Relaxed surfaces of Y6In2O (Fm-3m)

Miller indices refer to the conventional cell with roughly a = 9.7 Å. A slab's termination, or an adsorbate's site, needn't be the most stable one. Unless it was free, the lattice is the bulk crystal's, which may come from another functional.

A (100) slab with In2Y2 beyond the crystal's formula (In6O2Y14, net moment 3.9 μB), relaxed in r2SCAN:
22
Lattice="6.8595 0 0 0 6.8595 0 0 0 25.017" pbc="T T F"
Y 0 0 7.423
Y 3.43 3.43 7.636
In 3.43 0 7.864
In 0 3.43 7.864
Y 1.704 1.704 10.029
Y 5.155 1.704 10.029
O 3.43 3.43 9.955
Y 1.704 5.155 10.029
Y 5.155 5.155 10.029
Y 3.43 3.43 12.415
In 3.43 0 12.509
In 0 3.43 12.509
Y 0 0 12.602
Y 1.726 1.726 14.988
Y 5.134 1.726 14.988
Y 1.726 5.134 14.988
Y 5.134 5.134 14.988
O 0 0 15.063
In 3.43 0 17.153
In 0 3.43 17.153
Y 0 0 17.381
Y 3.43 3.43 17.594

A (100) slab with In2Y2O beyond the crystal's formula (In12O6Y32, net moment 10.4 μB), relaxed in r2SCAN:
50
Lattice="6.8595 0 0 0 13.719 0 0 0 29.8512" pbc="T T F"
O 0 6.383 7.936
Y 1.743 5.192 8.133
Y 5.117 5.192 8.133
Y 0 7.627 9.724
Y 0 13.691 9.892
Y 3.43 2.838 10.007
In 0 3.259 10.065
In 3.43 7.071 10.089
Y 3.43 10.378 10.1
In 0 10.569 10.406
In 3.43 13.539 10.385
Y 1.723 5.129 12.189
Y 5.136 5.129 12.189
O 3.43 3.39 12.29
O 3.43 10.328 12.452
Y 1.677 1.664 12.558
Y 5.182 1.664 12.558
Y 1.751 8.612 12.568
Y 5.108 8.612 12.568
Y 1.718 12.025 12.601
Y 5.142 12.025 12.601
Y 3.43 3.489 14.745
In 0 3.442 14.811
In 3.43 6.827 14.817
Y 0 6.791 14.851
In 0 10.322 15.035
Y 3.43 10.357 15
In 3.43 13.707 15.041
Y 0 13.66 15.107
Y 1.712 5.124 17.25
Y 5.147 5.124 17.25
Y 1.753 1.765 17.293
Y 5.107 1.765 17.293
Y 1.678 8.537 17.283
Y 5.181 8.537 17.283
O 0 6.821 17.4
O 0 0.04 17.561
Y 1.707 12.02 17.662
Y 5.153 12.02 17.662
In 3.43 6.58 19.445
In 0 3.61 19.466
In 3.43 0.171 19.786
Y 0 0.592 19.844
Y 0 6.771 19.751
In 0 10.078 19.762
Y 3.43 3.458 19.959
Y 3.43 9.522 20.127
Y 1.687 11.957 21.718
Y 5.172 11.957 21.718
O 3.43 10.766 21.915

A (100) slab with O2 beyond the crystal's formula (In8O6Y24, net moment 9.4 μB), relaxed in r2SCAN:
38
Lattice="6.8595 0 0 0 13.719 0 0 0 25.0008" pbc="T T F"
Y 1.736 1.686 7.652
Y 5.124 1.686 7.652
Y 1.736 5.174 7.652
Y 5.124 5.174 7.652
O 0 0.472 7.826
O 0 6.387 7.826
Y 0 7.197 9.823
Y 0 13.382 9.823
In 3.43 0.083 10.124
In 0 3.43 10.085
In 3.43 6.777 10.124
Y 3.43 10.289 10.104
Y 3.43 3.43 10.16
In 0 10.289 10.455
Y 1.655 1.711 12.5
Y 5.205 1.711 12.5
O 3.43 3.43 12.5
Y 1.655 5.148 12.5
Y 5.205 5.148 12.5
Y 1.78 8.523 12.5
Y 5.08 8.523 12.5
O 3.43 10.289 12.5
Y 1.78 12.056 12.5
Y 5.08 12.056 12.5
In 0 10.289 14.546
Y 3.43 3.43 14.841
In 3.43 0.083 14.877
In 0 3.43 14.915
In 3.43 6.777 14.877
Y 3.43 10.289 14.897
Y 0 7.197 15.178
Y 0 13.382 15.178
O 0 0.472 17.175
O 0 6.387 17.175
Y 1.736 1.686 17.349
Y 5.124 1.686 17.349
Y 1.736 5.174 17.349
Y 5.124 5.174 17.349
